Relaxed structures: NaAgF2

In NaAgF2, one Na atom in 7 was replaced by Mg or Hg. All runs used one cell of 28 atoms, in which the atoms and the lattice relaxed.

NaAgF2 (R-3m), relaxed in r2SCAN:
{"group": "R-3m", "cell": {"a": 3.241, "c": 19.729}, "sites": [["Ag", "3b", 0, 0, 0.5], ["F", "6c", 0, 0, 0.3962], ["Na", "3a", 0, 0, 0]]}

NaAgF2 (R-3m), relaxed in r2SCAN+D4:
{"group": "R-3m", "cell": {"a": 3.218, "c": 19.721}, "sites": [["Ag", "3b", 0, 0, 0.5], ["F", "6c", 0, 0, 0.3962], ["Na", "3a", 0, 0, 0]]}

Mg substituting for Na in NaAgF2 (R-3m), 1 in 7, relaxed in r2SCAN:
{"group": "R-3", "cell": {"a": 8.48, "c": 19.832}, "sites": [["Ag", "3b", 0, 0, 0.5], ["Ag", "18f", 0.0459, 0.2307, 0.1639], ["F", "6c", 0, 0, 0.3957], ["F", "18f", 0.0428, 0.2118, 0.056], ["F", "18f", 0.0504, 0.2433, 0.2698], ["Mg", "3a", 0, 0, 0], ["Na", "18f", 0.0476, 0.2359, 0.6679]]}

Mg substituting for Na in NaAgF2 (R-3m), 1 in 7, relaxed in PBEsol:
{"group": "R-3", "cell": {"a": 8.536, "c": 19.721}, "sites": [["Ag", "3b", 0, 0, 0.5], ["Ag", "18f", 0.0409, 0.2231, 0.1643], ["F", "6c", 0, 0, 0.3963], ["F", "18f", 0.0419, 0.2111, 0.0564], ["F", "18f", 0.0502, 0.2426, 0.2698], ["Mg", "3a", 0, 0, 0], ["Na", "18f", 0.0478, 0.2362, 0.6675]]}

Mg substituting for Na in NaAgF2 (R-3m), 1 in 7, relaxed in r2SCAN+D4:
{"group": "R-3", "cell": {"a": 8.424, "c": 19.826}, "sites": [["Ag", "3b", 0, 0, 0.5], ["Ag", "18f", 0.0468, 0.8145, 0.1638], ["F", "6c", 0, 0, 0.3956], ["F", "18f", 0.0432, 0.8306, 0.056], ["F", "18f", 0.0504, 0.8069, 0.2696], ["Mg", "3a", 0, 0, 0], ["Na", "18f", 0.0473, 0.8117, 0.668]]}

Hg substituting for Na in NaAgF2 (R-3m), 1 in 7, spin-polarized, relaxed in r2SCAN:
{"group": "R-3", "cell": {"a": 8.683, "c": 19.98}, "sites": [["Ag", "3b", 0, 0, 0.5], ["Ag", "18f", 0.0475, 0.2526, 0.1695], ["F", "6c", 0, 0, 0.3969], ["F", "18f", 0.041, 0.2364, 0.2725], ["F", "18f", 0.0522, 0.2581, 0.0655], ["Hg", "3a", 0, 0, 0], ["Na", "18f", 0.0415, 0.2316, 0.6665]]}

Hg substituting for Na in NaAgF2 (R-3m), 1 in 7, spin-polarized, relaxed in PBEsol:
{"group": "R-3", "cell": {"a": 8.763, "c": 19.841}, "sites": [["Ag", "3b", 0, 0, 0.5], ["Ag", "18f", 0.0568, 0.2698, 0.1691], ["F", "6c", 0, 0, 0.3965], ["F", "18f", 0.0442, 0.2414, 0.2718], ["F", "18f", 0.0533, 0.2573, 0.0653], ["Hg", "3a", 0, 0, 0], ["Na", "18f", 0.0433, 0.2321, 0.6679]]}

Hg substituting for Na in NaAgF2 (R-3m), 1 in 7, spin-polarized, relaxed in r2SCAN+D4:
{"group": "R-3", "cell": {"a": 8.61, "c": 19.991}, "sites": [["Ag", "3b", 0, 0, 0.5], ["Ag", "18f", 0.0466, 0.7969, 0.1696], ["F", "6c", 0, 0, 0.3971], ["F", "18f", 0.0406, 0.805, 0.2726], ["F", "18f", 0.0521, 0.7943, 0.0657], ["Hg", "3a", 0, 0, 0], ["Na", "18f", 0.0413, 0.8096, 0.6663]]}
